Relaxed structures: Fdd2 Ba3P4(010) on P63/mmc InSe(0001)

3 cells of Ba3P4(010) on 10 of InSe(0001), with [10-1] along [11-20]; the film is strained by +4.5% and −2.3% in the plane and −0.9% along its normal. The learned potential PET-MAD placed the film on the substrate, for up to three pairs of terminations. DFT then relaxed up to 6 Å on each side of the interface, with the rest of the substrate held and the rest of the film rigid, and the same atoms of each slab alone.

The interface (45 Ba, 60 In, 60 P and 60 Se atoms), relaxed in r2SCAN+rVV10:
225
Lattice="-8.0513 0 0 -2.0128 -17.4315 0 0 0 60.48" pbc="T T F"
Se -6.032 -15.101 7.205
Se -2.006 -15.101 7.205
Se -8.045 -11.615 7.205
Se -4.019 -11.615 7.205
Se -6.032 -8.129 7.205
Se -2.006 -8.129 7.205
Se -8.045 -4.643 7.205
Se -4.019 -4.643 7.205
Se -6.032 -1.156 7.205
Se -2.006 -1.156 7.205
In -8.045 -16.262 8.474
In -4.02 -16.262 8.474
In -6.033 -12.775 8.474
In -2.007 -12.775 8.474
In -8.045 -9.289 8.474
In -4.02 -9.289 8.474
In -6.033 -5.803 8.474
In -2.007 -5.803 8.474
In -8.045 -2.317 8.474
In -4.02 -2.317 8.474
In -8.051 -16.269 11.272
In -4.026 -16.269 11.272
In -6.038 -12.783 11.272
In -2.013 -12.783 11.272
In -8.051 -9.297 11.272
In -4.026 -9.297 11.272
In -6.038 -5.811 11.272
In -2.013 -5.811 11.272
In -8.051 -2.324 11.272
In -4.026 -2.324 11.272
Se -6.038 -15.107 12.539
Se -2.013 -15.107 12.539
Se -8.051 -11.621 12.539
Se -4.026 -11.621 12.539
Se -6.038 -8.135 12.539
Se -2.013 -8.135 12.539
Se -8.051 -4.648 12.539
Se -4.026 -4.648 12.539
Se -6.038 -1.162 12.539
Se -2.013 -1.162 12.539
Se -8.051 -16.269 15.668
Se -4.026 -16.269 15.668
Se -6.038 -12.783 15.668
Se -2.013 -12.783 15.668
Se -8.051 -9.297 15.668
Se -4.026 -9.297 15.668
Se -6.038 -5.811 15.668
Se -2.013 -5.811 15.668
Se -8.051 -2.324 15.668
Se -4.026 -2.324 15.668
In -6.038 -15.107 16.936
In -2.013 -15.107 16.936
In -8.051 -11.621 16.936
In -4.026 -11.621 16.936
In -6.038 -8.135 16.936
In -2.013 -8.135 16.936
In -8.051 -4.648 16.936
In -4.026 -4.648 16.936
In -6.038 -1.162 16.936
In -2.013 -1.162 16.936
In -6.038 -15.107 19.727
In -2.013 -15.107 19.727
In -8.051 -11.621 19.727
In -4.026 -11.621 19.727
In -6.038 -8.135 19.727
In -2.013 -8.135 19.727
In -8.051 -4.648 19.727
In -4.026 -4.648 19.727
In -6.038 -1.162 19.727
In -2.013 -1.162 19.727
Se -8.051 -16.269 20.995
Se -4.026 -16.269 20.995
Se -6.038 -12.783 20.995
Se -2.013 -12.783 20.995
Se -8.051 -9.297 20.995
Se -4.026 -9.297 20.995
Se -6.038 -5.811 20.995
Se -2.013 -5.811 20.995
Se -8.051 -2.324 20.995
Se -4.026 -2.324 20.995
Se -6.038 -15.107 24.124
Se -2.013 -15.107 24.124
Se -8.051 -11.621 24.124
Se -4.026 -11.621 24.124
Se -6.038 -8.135 24.124
Se -2.013 -8.135 24.124
Se -8.051 -4.648 24.124
Se -4.026 -4.648 24.124
Se -6.038 -1.162 24.124
Se -2.013 -1.162 24.124
In -8.048 -16.278 25.407
In -4.022 -16.257 25.388
In -6.038 -12.782 25.353
In -2.012 -12.789 25.406
In -8.055 -9.296 25.378
In -4.026 -9.291 25.405
In -6.03 -5.794 25.373
In -2.023 -5.809 25.377
In -8.038 -2.332 25.383
In -4.038 -2.332 25.372
In -6.043 -12.787 28.131
In -6.061 -5.812 28.125
In -4.128 -2.397 28.15
In -8.12 -16.25 28.201
In -3.998 -16.169 28.186
In -2.012 -12.873 28.218
In -8.054 -9.279 28.174
In -4.052 -9.32 28.227
In -2.011 -5.8 28.15
In -7.95 -2.376 28.178
Se -2.027 -1.178 29.234
Se -6.066 -15.092 29.451
Se -4.035 -11.657 29.493
Se -8.05 -11.63 29.469
Se -6.061 -8.107 29.468
Se -2.02 -8.128 29.481
Se -8.057 -4.677 29.488
Se -4.039 -4.69 29.469
Se -6.028 -1.153 29.53
Se -2.033 -15.134 29.606
Ba -6.078 -12.807 32.2
Ba -8.108 -7.046 32.226
P -3.868 -15.216 32.468
P -5.88 -9.461 32.486
Ba -2.008 -1.161 32.483
P -7.909 -3.524 32.567
P -2.25 -16.027 33.696
P -8.152 -15.167 33.65
P -4.286 -10.255 33.736
P -2.122 -9.394 33.67
P -6.275 -4.44 33.667
P -4.128 -3.546 33.71
Ba -2.334 -12.813 33.848
Ba -4.369 -7.032 33.878
Ba -6.317 -1.174 33.867
P -7.565 -13.467 35.036
P -1.526 -7.677 35.028
P -3.573 -1.883 35.169
Ba -5.281 -15.746 35.282
Ba -7.297 -10 35.277
Ba -1.254 -4.218 35.299
Ba -9.242 -15.687 36.786
Ba -3.205 -9.887 36.798
Ba -5.235 -4.094 36.81
P -3.573 -13.46 36.925
P -5.591 -7.658 36.919
P -7.601 -1.854 36.913
P -4.136 -15.166 38.268
Ba -6.243 -12.715 38.335
P -6.148 -9.355 38.268
Ba -8.255 -6.905 38.335
P -8.161 -3.545 38.268
Ba -2.217 -1.094 38.335
P -6.295 -16.002 38.4
P -8.308 -10.191 38.4
P -2.269 -4.381 38.4
P -7.841 -15.12 39.709
P -1.802 -9.309 39.709
P -3.815 -3.498 39.709
Ba -2.094 -12.682 39.753
Ba -4.107 -6.872 39.753
Ba -6.119 -1.061 39.753
Ba -5.119 -15.585 41.403
P -4.82 -12.207 41.438
Ba -7.132 -9.775 41.403
P -6.833 -6.396 41.438
Ba -1.094 -3.964 41.403
P -0.794 -0.586 41.438
Ba -9.264 -15.617 42.819
P -3.276 -13.091 42.751
Ba -3.226 -9.806 42.819
P -5.289 -7.28 42.751
Ba -5.239 -3.995 42.819
P -7.301 -1.47 42.751
P -9.169 -12.255 42.888
P -3.131 -6.444 42.888
P -5.143 -0.634 42.888
P -6.598 -16.368 44.23
P -8.61 -10.558 44.23
P -2.572 -4.747 44.23
Ba -6.269 -12.836 44.292
Ba -8.282 -7.026 44.292
Ba -2.244 -1.215 44.292
Ba -2.245 -12.843 45.887
Ba -4.258 -7.033 45.887
Ba -6.271 -1.222 45.887
P -2.567 -16.372 45.957
P -4.58 -10.562 45.957
P -6.593 -4.751 45.957
P -5.142 -12.261 47.294
P -7.155 -6.45 47.294
P -1.116 -0.64 47.294
Ba -5.236 -15.62 47.361
P -7.301 -13.097 47.427
Ba -7.249 -9.81 47.361
P -1.263 -7.286 47.427
Ba -1.211 -3.999 47.361
P -3.276 -1.476 47.427
Ba -9.15 -15.592 48.816
P -8.832 -12.211 48.751
Ba -3.111 -9.781 48.816
P -2.793 -6.401 48.751
Ba -5.124 -3.971 48.816
P -4.806 -0.591 48.751
Ba -6.035 -12.713 50.395
Ba -8.047 -6.902 50.395
Ba -2.009 -1.092 50.395
P -3.803 -15.163 50.58
P -5.815 -9.353 50.58
P -7.828 -3.542 50.58
Ba -2.099 -12.711 51.72
Ba -4.112 -6.9 51.72
Ba -6.124 -1.09 51.72
P -8.13 -15.146 51.89
P -2.092 -9.336 51.89
P -4.104 -3.526 51.89
P -2.237 -16.002 51.969
P -4.25 -10.191 51.969
P -6.263 -4.381 51.969
P -7.474 -13.476 53.212
P -1.435 -7.666 53.212
P -3.448 -1.855 53.212
Ba -5.322 -15.935 53.28
Ba -7.335 -10.125 53.28
Ba -1.296 -4.314 53.28

The strained slab of Fdd2 Ba3P4(010) alone (45 Ba and 60 P atoms), relaxed in r2SCAN+rVV10:
105
Lattice="-8.0513 0 0 -2.0128 -17.4315 0 0 0 34.56" pbc="T T F"
Ba -6.035 -12.792 6.794
Ba -8.048 -6.982 6.794
Ba -2.01 -1.172 6.795
P -3.884 -15.193 6.895
P -5.897 -9.383 6.895
P -7.91 -3.573 6.894
P -2.261 -16.029 8.134
P -8.151 -15.185 8.088
P -4.274 -10.219 8.134
P -2.113 -9.375 8.089
P -6.287 -4.409 8.135
P -4.126 -3.565 8.089
Ba -2.36 -12.836 8.403
Ba -4.373 -7.026 8.402
Ba -6.386 -1.216 8.402
P -7.555 -13.487 9.505
P -1.516 -7.677 9.504
P -3.529 -1.867 9.504
Ba -5.263 -15.797 9.715
Ba -7.275 -9.987 9.715
Ba -1.237 -4.177 9.715
Ba -9.241 -15.687 11.237
Ba -3.203 -9.876 11.237
Ba -5.216 -4.066 11.237
P -3.582 -13.459 11.373
P -5.595 -7.648 11.373
P -7.608 -1.838 11.374
P -4.139 -15.159 12.712
P -6.152 -9.349 12.712
P -8.164 -3.538 12.712
P -6.298 -15.995 12.845
Ba -6.246 -12.708 12.779
P -8.311 -10.185 12.845
Ba -8.259 -6.898 12.779
P -2.272 -4.374 12.845
Ba -2.22 -1.087 12.779
P -7.844 -15.113 14.154
Ba -2.097 -12.675 14.197
P -1.806 -9.302 14.154
Ba -4.11 -6.865 14.197
P -3.818 -3.492 14.154
Ba -6.123 -1.054 14.197
Ba -5.122 -15.578 15.847
Ba -7.135 -9.768 15.847
Ba -1.097 -3.957 15.847
P -4.823 -12.2 15.883
P -6.836 -6.389 15.883
P -0.798 -0.579 15.883
P -3.279 -13.084 17.196
P -5.292 -7.273 17.196
P -7.305 -1.463 17.196
Ba -9.268 -15.61 17.264
P -9.172 -12.248 17.333
Ba -3.229 -9.799 17.264
P -3.134 -6.438 17.333
Ba -5.242 -3.989 17.264
P -5.146 -0.627 17.333
P -6.601 -16.362 18.675
Ba -6.273 -12.83 18.737
P -8.614 -10.551 18.675
Ba -8.285 -7.019 18.737
P -2.575 -4.741 18.675
Ba -2.247 -1.209 18.737
Ba -2.248 -12.836 20.332
Ba -4.261 -7.026 20.332
Ba -6.274 -1.216 20.332
P -2.57 -16.365 20.402
P -4.583 -10.555 20.402
P -6.596 -4.744 20.402
P -5.145 -12.254 21.739
P -7.158 -6.443 21.739
P -1.12 -0.633 21.739
Ba -5.239 -15.614 21.806
Ba -7.252 -9.803 21.806
Ba -1.214 -3.993 21.806
P -7.304 -13.09 21.871
P -1.266 -7.279 21.871
P -3.279 -1.469 21.871
P -8.835 -12.205 23.195
P -2.797 -6.394 23.195
P -4.81 -0.584 23.195
Ba -9.153 -15.585 23.261
Ba -3.115 -9.774 23.261
Ba -5.128 -3.964 23.261
Ba -6.038 -12.706 24.84
Ba -8.05 -6.896 24.84
Ba -2.012 -1.085 24.84
P -3.806 -15.156 25.025
P -5.819 -9.346 25.025
P -7.832 -3.535 25.025
Ba -2.102 -12.704 26.165
Ba -4.115 -6.893 26.165
Ba -6.128 -1.083 26.165
P -8.133 -15.14 26.334
P -2.095 -9.329 26.334
P -4.108 -3.519 26.334
P -2.24 -15.995 26.413
P -4.253 -10.184 26.413
P -6.266 -4.374 26.413
Ba -5.325 -15.928 27.724
P -7.477 -13.47 27.657
Ba -7.338 -10.118 27.724
P -1.438 -7.659 27.657
Ba -1.299 -4.308 27.724
P -3.451 -1.848 27.657
